Relaxed structures: amorphous B45N45H10 at 2.559 g/cm³

A learned potential made each cell by melting and quenching, and DFT then relaxed it at 0 K.

A cell of the glass, at a fixed density (B48H11N49), relaxed in r2SCAN+rVV10:
108
Lattice="9.2415 0 0 0 9.2415 0 0 0 9.2415" pbc="T T T"
N 6.331 6.849 0.04
N 8.448 8.114 0.046
N 0.174 2.704 0.287
N 3.956 6.292 0.372
B 1.574 5.236 0.525
N 1.024 6.586 0.484
B 8.316 3.5 0.589
B 3.146 1.077 0.799
N 2.494 2.293 0.937
H 3.234 6.777 0.914
B 8.965 7.044 0.871
B 2.903 3.705 0.952
B 1.093 2.069 1.203
B 4.641 5.343 1.405
B 6.667 6.475 1.405
N 5.156 8.939 1.389
N 4.297 3.983 1.531
H 7.18 0.668 1.633
N 1.832 4.541 1.68
N 2.836 9.222 1.695
H 7.005 4.357 1.81
N 7.672 3.593 1.858
N 8.048 6.536 1.853
B 6.156 0.296 2.144
B 3.985 8.506 2.105
N 0.758 1.115 2.202
N 5.629 5.981 2.236
B 1.708 0.116 2.57
H 9.091 1.193 2.645
B 4.784 3.218 2.68
H 8.498 8.662 2.863
B 1.7 4.812 3.024
B 7.257 2.939 3.074
N 3.907 7.502 3.137
B 8.403 6.088 3.152
N 4.005 2.134 3.291
N 5.969 3.415 3.478
B 5.024 6.538 3.473
N 5.958 0.462 3.562
N 0.606 5.676 3.562
N 1.656 8.522 3.749
N 7.901 1.931 3.909
N 8.364 8.67 3.866
B 2.953 2.781 3.963
N 2.449 4.129 3.992
B 2.806 7.685 4.011
B 4.889 1.231 4.093
B 7.334 0.521 4.222
H 0.909 6.376 4.243
N 7.741 5.497 4.276
B 8.918 4.742 4.432
H 5.8 3.195 4.453
B 0.395 8.538 4.573
B 8.968 2.243 4.75
N 5.303 6.155 4.785
N 0.218 3.552 4.899
H 2.667 5.971 5.227
N 2.474 2.356 5.313
B 1.669 3.715 5.29
B 6.69 5.868 5.323
N 2.934 6.962 5.314
N 0.306 1.138 5.593
N 4.653 1.303 5.556
N 7.157 0.413 5.814
N 0.555 7.764 5.842
B 4.44 6.774 5.861
H 6.416 1.113 6.021
B 3.779 2.338 6.04
N 7.279 7.171 5.998
B 6.457 8.296 6.031
B 4.124 0.027 6.073
B 1.681 1.353 6.147
N 5.001 8.184 6.104
B 8.678 6.976 6.307
B 2.035 7.689 6.329
B 8.462 0.758 6.446
N 2.652 9.197 6.498
N 1.872 4.382 6.575
N 6.704 4.855 6.555
B 1.179 5.499 7.091
N 9.008 5.749 7.06
N 4.387 5.818 7.131
B 5.477 4.979 7.229
N 3.887 2.934 7.304
H 9.069 3.092 7.315
B 7.885 4.9 7.446
N 1.681 1.936 7.61
B 2.477 3.495 7.61
N 2.107 6.708 7.594
B 2.376 0.566 7.934
N 8.488 0.989 7.933
B 0.278 2.296 8.085
B 4.608 2.014 8.167
B 3.321 5.797 8.175
B 6.984 1.105 8.346
N 6.058 2.251 8.328
B 6.425 3.607 8.408
H 5.391 4.387 8.42
N 6.349 9.138 8.486
N 1.388 8.894 8.623
N 3.897 0.822 8.749
N 7.639 4.233 8.727
B 1.522 7.449 8.688
B 9.227 9.114 8.666
N 2.561 4.507 8.8
B 7.089 8.005 8.924
B 4.948 7.255 9.099
B 4.961 8.923 9.073

A cell of the glass, at a fixed density (B50H11N49), relaxed in r2SCAN+rVV10:
110
Lattice="9.2959 0 0 0 9.2959 0 0 0 9.2959" pbc="T T T"
N 2.923 8.31 0.002
B 6.027 3.329 0.136
B 1.044 5.698 0.13
B 3.533 6.917 0.068
B 8.703 0.222 0.167
N 5.14 4.494 0.176
B 4.151 1.692 0.558
B 8.742 2.709 0.594
B 1.632 1.628 0.782
N 0.752 0.125 0.855
N 7.597 3.66 0.986
B 7.554 5.201 0.983
H 3.001 8.637 0.968
N 5.428 2.257 1.1
B 5.854 8.775 1.086
N 3.714 6.179 1.236
N 3.01 1.465 1.335
N 0.667 2.734 1.263
B 4.288 4.893 1.303
B 6.263 1.071 1.454
N 0.995 5.271 1.575
N 7.462 1.463 2.144
B 0.789 3.935 2.09
H 3.45 6.49 2.144
B 7.319 2.926 2.236
N 7.399 5.907 2.229
B 0.724 8.66 2.184
N 4.076 4.038 2.412
N 5.949 8.056 2.379
B 5.046 2.965 2.544
N 1.671 7.601 2.461
B 1.1 6.288 2.638
B 3.376 1.012 2.741
H 7.929 5.423 2.949
B 6.909 7.106 2.856
N 3.644 8.876 3.123
B 8.122 0.779 3.234
N 8.977 8.9 3.153
N 6.516 3.359 3.316
B 2.821 7.745 3.421
B 5.042 8.549 3.437
N 0.381 3.748 3.462
H 6.448 4.351 3.526
B 4.483 1.949 3.704
H 0.292 2.774 3.705
B 3.543 3.479 3.67
N 2.875 1.999 3.795
N 0.794 6.03 4.023
N 3.554 6.574 4.124
N 7.47 7.263 4.244
B 8.641 8.006 4.316
N 7.946 1.462 4.506
B 0.432 4.742 4.486
B 6.743 2.51 4.682
H 1.975 7.91 4.771
N 5.318 8.29 4.815
N 5.378 1.86 4.861
N 3.302 4.184 4.983
B 4.671 6.989 4.993
B 2.321 1.486 5.059
B 2.969 5.598 5.054
B 1.264 6.98 5.149
N 1.044 0.86 5.29
B 6.438 7.445 5.281
B 9.012 1.444 5.42
N 7.201 3.554 5.714
N 0.091 7.904 5.666
N 0.272 4.457 5.94
B 4.754 1.785 6.063
B 3.294 3.388 6.148
N 2.057 6.119 6.118
N 3.211 1.811 6.165
B 8.554 3.458 6.188
B 5.477 6.293 6.298
H 8.771 7.437 6.329
H 4.268 8.914 6.261
B 0.835 9.065 6.299
H 6.711 0.401 6.398
N 8.83 2.108 6.796
B 1.186 5.176 6.824
N 6.609 7.388 6.83
B 6.356 3.857 6.862
N 5.597 5.002 7.028
B 4.006 7.072 6.99
H 7.287 6.68 7.102
N 3.804 8.471 7.05
N 6.649 0.607 7.395
B 5.444 1.636 7.541
N 3.188 3.552 7.561
N 0.918 0.003 7.674
B 3.062 1.987 7.713
B 7.561 1.782 7.784
B 0.53 1.467 7.889
N 6.435 2.856 8.024
N 3.901 6.262 8.172
B 6.583 8.515 8.155
B 1.963 3.604 8.266
N 1.157 4.789 8.298
B 4.835 5.187 8.254
N 4.205 1.29 8.444
H 8.143 5.217 8.35
B 4.086 8.952 8.433
N 1.734 2.124 8.512
N 8.516 1.588 8.939
B 1.376 8.447 8.962
N 7.823 5.857 9.068
N 0.671 7.09 9.073
B 8.555 7.143 9.09
N 5.4 8.407 9.053
N 7.883 8.417 9.059

A cell of the glass, at a fixed density (B48H11N49), relaxed in r2SCAN+rVV10:
108
Lattice="9.2415 0 0 0 9.2415 0 0 0 9.2415" pbc="T T T"
N 7.25 1.331 0.135
B 5.971 1.98 0.107
B 2.416 7.03 0.093
H 0.726 5.361 0.28
N 3.257 3.521 0.358
N 7.062 6.573 0.357
B 0.103 8.442 0.418
H 0.929 1.303 0.487
N 8.731 3.3 0.464
N 1.601 8.256 0.462
B 2.556 2.407 0.908
B 8.137 2.085 0.988
B 4.563 3.833 0.976
B 4.435 8.855 0.98
B 7.036 7.86 1.085
N 5.104 5.135 1.2
B 6.586 5.434 1.167
H 8.979 6.324 1.169
N 5.369 2.588 1.277
N 0.44 5.585 1.258
N 2.939 6.556 1.323
N 5.86 8.626 1.342
N 8.36 8.358 1.5
B 8.869 4.31 1.69
H 6.16 0.178 1.905
B 4.276 6.164 1.857
B 2.375 7.958 1.936
N 7.419 4.673 2.03
N 3.461 8.971 2.045
B 1.647 6.01 2.098
N 8.367 1.591 2.33
B 8.611 0.17 2.502
H 2.107 4.955 2.47
B 2.442 2.186 2.559
B 5.387 2.36 2.713
N 0.372 3.631 2.817
N 1.505 7.235 2.925
H 1.788 1.316 3.05
B 6.505 4.786 3.152
B 4.25 9.069 3.208
B 9.077 2.439 3.298
N 4.898 1.174 3.43
N 2.867 3.294 3.366
B 4.766 6.579 3.437
B 1.615 4.115 3.461
N 5.606 3.588 3.579
N 6.259 6.108 3.722
B 0.352 7.566 3.669
N 0.035 9.007 3.663
B 3.967 4.08 3.905
N 3.782 5.515 3.889
N 4.389 7.947 4.09
N 8.732 6.549 4.268
B 7.287 6.921 4.302
N 1.473 4.986 4.635
B 2.598 5.861 4.646
N 9.206 2.034 4.717
B 0.011 0.57 4.827
B 4.631 1.361 4.814
B 0.059 5.322 4.78
H 6.659 1.47 4.964
N 6.892 8.13 5.02
H 5.88 8.211 4.977
B 5.638 3.358 5.102
N 3.292 1.376 5.438
B 3.831 7.786 5.39
N 5.881 1.847 5.512
N 4.115 3.634 5.499
N 8.519 4.343 5.55
N 2.777 6.874 5.649
B 9.046 2.996 5.782
B 3.157 2.688 5.999
N 6.122 4.425 6.01
B 7.543 8.828 6.046
N 8.939 9.153 6.033
B 7.388 4.953 6.294
B 3.023 0.367 6.405
B 4.792 4.48 6.451
N 4.115 8.689 6.505
B 6.025 1.412 6.947
B 2.08 6.85 6.915
N 0.689 7.126 7.126
N 6.834 0.268 7.177
B 0.424 8.651 7.176
N 1.871 0.339 7.325
N 0.054 2.486 7.276
N 2.525 2.89 7.261
N 7.602 5.995 7.278
H 8.678 1.676 7.357
H 1.272 4.616 7.356
B 9.079 6.062 7.508
B 1.543 1.86 7.714
N 4.226 4.69 7.716
H 5.103 3.067 7.82
B 4.534 8.289 7.791
N 5.269 6.994 7.898
N 5.49 2.16 7.999
N 0.47 4.816 7.95
B 4.201 6.087 7.985
N 2.836 6.61 8.082
B 3.221 3.75 8.182
B 6.641 6.557 8.202
B 7.618 0.395 8.381
B 9.117 3.563 8.375
N 8.868 8.924 8.439
B 2.405 0.099 8.819
N 3.91 8.989 8.91
N 1.779 1.553 9.231

A cell of the glass, at a fixed density (B48H11N49), relaxed in r2SCAN+rVV10:
108
Lattice="9.2415 0 0 0 9.2415 0 0 0 9.2415" pbc="T T T"
N 8.187 6.042 0.145
B 6.317 8.565 0.24
B 2.427 6.885 0.348
B 9.132 1.43 0.409
N 1.673 8.223 0.415
B 6.347 1.891 0.514
B 4.22 5.833 0.535
B 2.437 2.241 0.709
N 8.724 2.829 0.71
N 5.822 5.94 0.65
B 5.836 4.311 0.816
N 4.304 4.347 0.872
B 0.749 3.939 1.033
N 3.098 1.071 1.288
H 1.974 6.177 1.302
B 2.758 8.934 1.33
B 0.518 8.423 1.356
N 9.214 0.53 1.519
B 8.534 6.071 1.627
N 6.049 8.28 1.597
N 1.808 3.124 1.69
N 6.28 1.633 1.929
B 3.293 6.515 1.927
B 6.012 6.728 1.967
B 8.201 3.451 2.065
N 9.154 4.718 2.06
N 0.03 7.361 2.091
N 6.67 3.999 2.18
B 3.858 4.121 2.162
B 5.744 0.318 2.308
N 3.185 7.96 2.284
N 7.396 6.409 2.644
B 3.694 1.451 2.706
B 8.572 0.909 2.803
B 5.983 2.775 2.895
N 4.309 2.946 2.933
B 8.175 7.68 2.922
H 0.366 4.856 2.958
N 3.427 5.392 2.971
B 1.531 2.719 3.113
B 6.471 5.27 3.073
N 4.659 0.438 3.208
N 8.815 2.375 3.21
B 4.11 8.367 3.33
B 4.882 6.022 3.588
N 8.056 9.007 3.601
N 2.535 1.705 3.722
B 2.312 5.228 3.942
H 1.218 8.724 3.917
N 4.654 7.371 4.143
B 3.367 2.964 4.156
N 1.903 3.806 4.185
N 6.622 2.797 4.334
B 8.045 2.87 4.422
N 5.806 5.148 4.367
N 1.72 6.273 4.643
N 1.759 8.798 4.765
H 5.213 7.649 4.939
B 2.386 0.895 5.017
H 0.785 6.065 4.982
H 7.6 6.669 4.957
B 8.039 8.755 5.04
B 5.84 3.832 5.078
B 2.243 7.547 5.224
N 4.209 3.219 5.422
N 8.824 3.594 5.485
N 8.14 7.373 5.455
B 1.172 3.377 5.574
N 3.695 0.758 5.744
H 0.506 1.445 5.858
H 7.577 1.357 6.02
N 1.418 1.883 6.017
B 4.476 1.863 6.047
N 8.072 0.48 6.121
B 3.538 4.213 6.292
B 8.102 4.461 6.358
N 3.075 7.514 6.367
H 1.686 5.182 6.54
N 2.02 4.219 6.646
N 6.525 4.177 6.556
N 4.266 5.315 6.701
B 8.779 6.975 6.674
B 5.7 5.413 6.842
B 3.614 8.882 6.754
N 8.81 5.567 7.037
N 5.477 1.938 7.08
B 3.503 6.475 7.231
B 8.791 0.103 7.301
N 4.973 8.766 7.449
B 1.726 1.538 7.549
N 0.142 8.058 7.464
B 6.103 3.115 7.621
N 6.262 6.493 7.553
N 2.481 0.218 7.741
B 5.652 0.732 7.8
B 5.805 7.755 8.001
B 1.782 3.845 8.112
N 0.322 0.943 8.299
B 1.233 8.765 8.294
N 2.275 2.573 8.509
B 9.098 5.445 8.48
H 3.058 0.422 8.556
N 3.336 6.42 8.633
B 6.835 6.344 8.922
N 6.486 0.696 8.968
N 6.29 3.218 9.035
N 0.954 4.624 8.952
H 8.174 3.224 9.189
